Relaxed structures from a DFT study of an O vacancy near the interface of amorphous HfO2 on amorphous InGa3Zn2O8

They can include metastable forms and reference structures, such as a clean host or a free molecule. Learned potentials proposed many of the starting structures, and made any amorphous part.

A periodic cell (Ga60Hf80In20O319Zn40), relaxed in HSE06:
519
Lattice="11 11 0 -11 11 0 0 0 25.96" pbc="T T T"
Ga 0.909 4.951 0.088
Ga 0.861 15.897 0.196
O 0.653 12.308 0.318
O 0.642 1.383 0.368
Ga 1.773 9.226 0.511
Ga -9.194 9.361 0.546
O 0.7 7.754 0.583
O -6.711 10.993 0.634
O 4.186 10.986 0.63
O 4.529 5.732 0.703
O 4.519 16.769 0.711
O 0.58 19.015 0.769
O 3.471 8.45 0.864
O -7.546 8.475 0.887
O -0.739 16.857 0.947
O -0.757 5.647 1.046
Zn -6.239 12.889 1.003
Zn 4.73 12.885 0.969
In -1.235 2.461 1.077
In -1.286 13.486 1.091
O -3.314 10 1.265
O 7.682 9.962 1.31
O 1.847 5.449 1.656
O -3.813 5.825 1.717
Zn -3.734 11.883 1.689
Zn 7.291 11.865 1.692
O 1.821 16.507 1.685
O -3.818 16.873 1.718
O -1.889 7.798 1.817
Zn -3.963 7.94 1.751
Zn 7.076 7.977 1.801
In 9.758 9.835 1.846
In -1.267 9.917 1.827
O 0.958 10.266 1.852
O -9.997 10.364 1.913
Ga -6.513 9.784 2.08
Ga 4.473 9.767 2.06
Ga -9.615 12.287 2.14
Ga 1.374 12.261 2.09
O -4.76 13.612 2.126
O 6.189 13.583 2.133
Zn -5.256 15.566 2.133
O -7.859 13.02 2.171
O 3.117 13.014 2.159
Zn 5.72 15.54 2.176
Ga 0.549 6.684 2.277
Ga 0.493 17.782 2.267
O -1.951 18.804 2.336
O 0.559 3.002 2.425
In 3.49 6.746 2.422
O 9.34 11.87 2.448
O 0.558 13.998 2.366
In 3.454 17.768 2.443
O -1.683 11.914 2.469
O -2.157 3.63 2.573
Ga -2.124 5.469 2.563
O -2.117 14.742 2.559
Ga -2.109 16.625 2.551
Zn 2.63 3.826 2.705
Zn 2.609 14.827 2.695
O -5.785 8.076 2.831
O 5.205 8.077 2.842
O 1.711 7.854 3.046
O 5.732 11.037 2.95
O -5.252 11.054 2.967
O 1.702 18.865 3.128
O 4.237 4.913 3.36
O -7.687 10.167 3.442
O 3.3 10.166 3.418
O 4.204 15.913 3.359
O -0.41 16.782 3.546
O -0.428 5.785 3.574
Ga 1.499 9.642 3.684
Ga -9.519 9.665 3.727
Zn -6.979 11.997 3.716
Zn 4.024 12.004 3.683
Zn 7.523 13.746 3.67
Zn -3.427 13.833 3.655
Ga 0.186 4.051 3.925
O -0.823 9.585 3.91
Ga 0.147 15.052 3.87
O 1.129 11.683 4.005
O -0.714 20.66 3.98
O -9.834 11.742 4.067
O -2.845 6.125 4.22
O -2.822 17.08 4.297
Ga -4.264 10.66 4.447
Ga 6.715 10.652 4.438
In -0.936 11.793 4.519
In 10.079 11.807 4.504
O 1.882 15.254 4.546
In -1.959 18.982 4.502
O 1.914 4.291 4.554
In -1.958 7.961 4.556
O -3.9 8.886 4.594
O 7.079 8.891 4.648
Ga -5.575 7.892 4.694
Ga 5.425 7.886 4.699
O 3.442 6.912 4.85
O -2.999 11.992 4.923
O 7.992 11.991 4.907
O 3.461 17.902 4.869
O -0.754 13.951 5.032
O 6.545 14.631 5.025
O -0.767 2.972 5.057
O -4.43 14.599 5.06
Ga 3.48 5.074 5.16
Ga 3.432 16.056 5.155
O -7.325 12.948 5.286
O 3.665 12.944 5.263
Ga -3.784 5.22 5.523
O 1.556 9.254 5.527
Ga -3.795 16.209 5.546
O 1.603 20.306 5.58
O 5.87 6.443 5.703
O -5.081 6.476 5.708
O -5.122 11.214 5.972
O 5.859 11.232 5.956
In -9.107 12.233 6.035
In 1.882 12.233 6.001
Ga 2.744 8.03 6.117
Ga 2.752 19.031 6.121
Zn -5.94 13.909 6.163
Zn 5.051 13.917 6.151
O -6.434 8.698 6.319
O 4.554 8.697 6.315
O -1.273 7.905 6.492
O -0.196 11.315 6.538
O -1.278 18.914 6.455
O -0.205 0.337 6.554
Zn 0.029 9.312 6.73
Zn 0.01 20.331 6.694
Ga -0.559 3.402 6.83
O 4.073 4.539 6.835
Ga -3.558 12.09 6.769
Ga 7.431 12.087 6.761
Ga -0.552 14.402 6.804
O 4.062 15.54 6.825
Ga -6.265 10.376 7.112
Ga 4.726 10.38 7.098
O -3.052 5.184 7.234
O 1.052 2.647 7.321
O -0.465 5.152 7.306
O 1.044 13.627 7.318
O -3.067 16.197 7.263
O -0.466 16.152 7.28
Zn -5.349 7.243 7.416
Zn 5.649 7.242 7.407
O -7.976 11.001 7.399
O 3.001 10.979 7.368
O 6.315 13.331 7.547
O -1.917 2.327 7.588
Ga -1.884 6.606 7.644
O -4.682 13.323 7.561
O -1.908 13.326 7.575
Ga -1.88 17.616 7.61
O 2.037 7.457 7.712
O 2.042 18.442 7.708
O -2.684 10.76 7.789
O 8.306 10.761 7.777
O -3.6 7.642 8.245
O 7.389 7.655 8.232
Ga 9.91 11.648 8.21
Ga -1.078 11.652 8.206
Zn 0.927 5.909 8.279
Zn 0.921 16.906 8.266
O -5.218 10.397 8.604
O 5.776 10.416 8.585
In -3.319 3.615 8.67
O 0.403 9.837 8.68
In -3.313 14.614 8.669
O 0.398 20.836 8.67
Ga 4.215 4.676 8.769
Ga 7.435 9.425 8.849
Ga 4.21 15.676 8.764
O -6.458 6.664 8.891
O 4.543 6.665 8.887
Ga -3.55 9.417 8.859
Ga -8.801 10.351 8.917
Ga 2.206 10.353 8.915
Zn 1.774 2.666 9.029
Zn 1.778 13.659 9.024
O -0.802 6.907 9.228
Zn -5.522 12.529 9.173
Zn 5.476 12.528 9.167
O -7.228 13.884 9.158
O 3.774 13.881 9.152
O -0.808 17.907 9.204
Ga 2.852 7.405 9.45
Ga 2.845 18.402 9.445
O 2.368 5.482 9.602
O -7.545 9.186 9.6
O 3.462 9.19 9.597
O -4.984 15.643 9.573
O 6.016 15.646 9.564
O 2.363 16.477 9.594
Ga -0.276 8.703 10.024
O -9.042 11.793 9.99
O 1.971 11.788 9.998
O -1.09 12.012 10.048
O 9.894 12.008 10.049
Ga -0.287 19.704 10.007
O -2.051 9.336 10.141
O 8.938 9.336 10.127
O -3.82 13.062 10.087
O 7.17 13.067 10.091
In -4.677 6.652 10.193
In 6.327 6.656 10.181
O -2.134 15.169 10.448
O -2.14 4.169 10.459
O -4.573 8.841 10.489
O 6.417 8.852 10.484
O 1.343 7.856 10.61
O 1.329 18.853 10.597
Ga -1.451 5.88 10.686
Ga -6.133 9.89 10.686
Ga 4.856 9.892 10.701
Ga -1.448 16.881 10.669
O 1.101 3.168 10.762
O -6.153 11.709 10.778
O 4.848 11.71 10.781
O 1.117 14.161 10.767
Ga -2.697 11.941 11.008
Ga 8.292 11.946 11.017
Zn -10.521 11.472 11.145
O -2.858 6.869 11.189
Zn 0.488 11.473 11.151
In -7.659 13.01 11.193
In 3.344 13.012 11.201
O -2.854 17.871 11.174
Ga 1.836 4.822 11.393
Ga 1.843 15.828 11.389
Zn -3.76 14.484 11.553
Zn 7.231 14.488 11.564
O 3.523 4.034 11.696
O -0.023 5.356 11.698
Ga -3.049 8.815 11.685
Ga 7.947 8.818 11.676
O 3.534 15.038 11.688
O -0.023 16.349 11.685
O -5.893 6.685 11.887
O 5.106 6.687 11.874
O 0.107 9.63 11.866
O 0.092 20.629 11.856
In -0.727 3.153 12.019
In -0.716 14.149 12.009
O -3.313 10.7 12.213
O 7.693 10.698 12.223
O -6.469 9.386 12.404
O 4.509 9.387 12.415
Ga 4.728 5.071 12.513
Ga 1.151 8.067 12.502
O -2.622 13.107 12.498
O 8.356 13.108 12.512
Ga 4.731 16.068 12.526
Ga 1.139 19.07 12.485
O 0.012 1.319 12.849
O 2.113 6.359 12.828
O 2.11 17.36 12.81
O -8.156 11.985 12.927
O 0.043 12.32 12.866
O 2.882 12.013 12.969
O -4.796 15.094 12.973
O 6.211 15.105 12.996
Zn -5.295 8.073 13.204
Zn 5.692 8.07 13.201
O 1.299 3.768 13.34
O 1.315 14.782 13.34
O -0.392 7.447 13.428
O -3.393 8.271 13.382
O 7.595 8.263 13.367
O -0.405 18.445 13.41
Zn -0.593 10.427 13.482
Zn 10.387 10.429 13.473
Zn -7.547 10.25 13.624
Zn 3.454 10.25 13.658
O -1.283 4.209 13.803
O -1.268 15.203 13.793
Hf 0.252 16.558 13.845
Hf 0.25 5.549 13.855
Hf 1.604 2 14.082
O 2.119 8.641 14.087
Hf -3.565 11.806 14.078
Hf 7.429 11.813 14.095
Hf 1.619 13.028 14.096
O 2.119 19.643 14.059
O 4.293 5.258 14.361
O 4.285 16.257 14.37
Zn -2.053 7.535 14.544
Zn -2.08 18.502 14.523
Hf 3.18 6.937 14.71
O -2.075 10.685 14.734
O 8.92 10.688 14.747
O -5.242 13.013 14.717
O 5.754 13.031 14.733
Hf 3.188 17.95 14.694
O -6.061 7.947 14.99
O 4.918 7.958 14.986
Hf -5.299 15.005 15.031
O -10.506 10.728 15.086
O 0.473 10.689 15.12
Hf 5.698 15.02 15.056
O -4.855 10.614 15.294
O 6.113 10.626 15.304
O -2.48 13.138 15.326
O 8.511 13.14 15.345
O 1.657 16.718 15.338
O 1.654 5.7 15.352
O -7.702 10.608 15.527
O -7.912 13.48 15.492
O 3.083 13.517 15.533
O -3.71 5.064 15.607
O -0.931 5.961 15.61
O 3.282 10.62 15.564
O -3.705 16.056 15.566
O -0.935 16.961 15.598
O 0.484 2.126 15.77
Hf -1.895 4.112 15.78
O 0.504 13.095 15.794
Hf -1.893 15.108 15.761
Hf -1.043 11.828 16.115
Hf 9.964 11.837 16.118
Hf -6.366 11.973 16.117
Hf 4.611 12.005 16.124
O -2.995 7.941 16.187
Hf 1.589 9.44 16.187
Hf -9.409 9.452 16.154
O -3.058 18.901 16.159
Hf -4.809 8.857 16.444
Hf 6.158 8.861 16.453
O 2.709 7.663 16.623
O 2.724 18.676 16.598
O 0.001 19.105 16.718
O -0.003 8.103 16.779
O -0.054 4.082 17.021
O -5.576 14.928 17.029
O -0.049 15.09 17.009
Hf 0.666 17.191 17.042
Hf 1.854 2.965 17.139
Hf 0.649 6.178 17.052
O 5.412 14.92 17.058
Hf 1.839 13.957 17.181
O 10.098 10.376 17.522
O -5.494 7.17 17.561
O 5.466 7.169 17.55
O -0.913 10.385 17.554
O -5.023 12.177 17.631
O -2.56 4.257 17.706
O 5.921 12.174 17.65
O -2.566 15.283 17.682
Hf -1.863 19.494 17.739
Hf -4.16 5.59 17.825
Hf -1.852 8.488 17.812
Hf -4.161 16.625 17.78
O -1.465 1.804 17.911
O -6.039 9.694 17.933
O 7.481 9.686 17.924
O 2.19 10.048 17.948
O -8.808 10.075 17.901
O -1.46 12.845 17.883
O 3.471 12.845 17.926
O -7.472 12.864 17.884
O 2.172 4.825 17.973
O -3.507 9.672 17.975
O 4.945 9.667 18.012
O 2.161 15.819 17.99
Hf -7.302 8.08 18.425
O 1.084 1.754 18.544
Hf 3.665 8.066 18.459
O 1.032 12.714 18.614
O -2.755 6.818 18.694
O -2.767 17.846 18.668
Hf -5.691 13.815 18.787
Hf 5.264 13.813 18.823
Hf -0.947 3.614 18.876
O -0.25 5.745 18.889
Hf -0.969 14.671 18.859
O -0.253 16.776 18.873
O 1.656 7.502 19.043
O 1.672 18.527 18.989
Hf 6.386 10.903 19.243
Hf -4.556 10.939 19.25
Hf 10.068 11.388 19.285
Hf -8.323 11.495 19.312
Hf -0.876 11.458 19.263
Hf 2.639 11.466 19.369
O 6.08 15.727 19.449
O -4.926 15.76 19.4
O -0.866 19.447 19.55
O 3.835 6.428 19.684
O -0.873 8.414 19.668
O 3.835 17.423 19.653
O -4.052 13.066 19.796
O 6.89 13.067 19.823
Hf 1.793 5.589 19.862
Hf 1.784 16.645 19.89
O -6.356 11.909 19.995
O 4.591 11.904 20.027
O -7.711 9.398 20.1
O 8.341 10.793 20.135
O 3.203 9.351 20.205
O -10.198 10.766 20.161
O -2.556 10.787 20.18
O -2.162 15.537 20.224
O 0.731 3.88 20.262
O -2.147 4.478 20.251
O 0.747 10.711 20.251
O 0.722 14.926 20.269
Hf -1.537 6.457 20.442
O -6.778 14.408 20.413
O 4.175 14.423 20.445
Hf -1.539 17.506 20.417
O -1.105 2.055 20.476
O -1.161 13.127 20.479
Hf 0.978 19.766 20.506
Hf 0.975 8.703 20.62
O 6.127 9.732 20.987
O -4.802 9.769 21.006
Hf 4.799 5.275 21.136
O -8.637 12.622 21.138
O 2.316 12.619 21.168
Hf 4.709 16.31 21.179
O 0.413 17.798 21.249
O 0.424 6.671 21.275
O -2.947 7.669 21.31
Hf -3.327 14.223 21.282
Hf 7.576 14.266 21.286
O -2.938 18.688 21.308
Hf 0.569 2.346 21.541
Hf 0.54 13.399 21.535
O 2.681 5.426 21.699
O 2.645 16.592 21.729
Hf -2.883 9.586 21.821
Hf 8.114 9.623 21.823
Hf -6.633 9.047 21.872
Hf 4.385 9.004 21.895
O -0.732 20.522 21.93
O -4.403 4.892 21.996
O 5.307 7.14 22.012
O -5.705 7.182 21.999
Hf -6.766 12.991 21.978
Hf 4.188 12.985 22.002
O -4.319 15.88 21.953
O 2.285 19.438 22.151
O 2.234 8.261 22.292
O -0.504 9.204 22.277
O -1.908 5.705 22.432
O -1.844 16.709 22.423
O 4.172 10.934 22.527
O -6.791 10.964 22.518
O -4.734 13.123 22.485
O 6.202 13.125 22.511
Hf -3.778 6.659 22.926
O -6.69 14.946 22.88
O 4.193 14.942 22.906
Hf -3.737 17.654 22.92
O -2.345 2.872 22.956
Hf 1.695 6.496 23.003
O -2.282 13.851 22.97
O 0.472 3.593 23.109
O 0.473 14.577 23.127
Hf 1.617 17.766 23.063
O 0.396 1 23.247
O 0.365 12.046 23.241
O -3.732 8.683 23.508
O 7.25 8.672 23.509
O -2.292 10.781 23.47
O 8.658 10.766 23.498
Hf -0.34 21.181 23.743
Hf -0.301 10.302 23.843
Hf -1.407 4.447 23.908
Hf -1.371 15.452 23.912
O 0.293 19.216 23.933
O -6.715 8.937 24.007
O 4.284 8.903 24.017
O -7.842 12.728 24.022
O 3.111 12.661 24.056
O -5.218 5.958 24.447
O 3.16 6.309 24.354
Hf -3.872 13.193 24.39
Hf 7.087 13.185 24.405
O 3.113 17.381 24.375
O 5.836 5.933 24.455
O 0.214 6.042 24.522
O 0.321 16.822 24.525
Hf 3.89 10.823 24.55
Hf -7.103 10.871 24.552
Hf 1.263 2.235 24.656
O -2.529 6.407 24.717
O -4.921 11.297 24.654
O 6.016 11.283 24.684
Hf 1.258 13.282 24.665
O -2.464 17.458 24.69
Hf 4.206 4.452 24.761
O 1.732 10.059 24.828
Hf 4.14 15.506 24.776
O -9.094 10.292 24.939
O -2.969 3.865 25.135
Hf -3.503 9.988 25.125
O -2.962 14.893 25.113
Hf 7.491 9.966 25.155
Hf 4.667 7.423 25.347
O 2.331 3.896 25.378
Hf -6.372 7.469 25.354
O -1.296 9.33 25.445
O -5.56 13.965 25.392
O 5.406 14.009 25.384
Hf -0.811 18.387 25.394
O -0.297 3.56 25.499
O -0.323 14.528 25.544
O 2.331 14.869 25.475
O -1.399 20.418 25.506
Zn -3.904 5.384 25.822
O -2.752 12.245 25.839
Zn -3.777 16.473 25.828
Hf -1.142 7.285 25.853
O -4.682 8.378 25.923
O 8.197 12.236 25.852
O 6.31 8.363 25.952
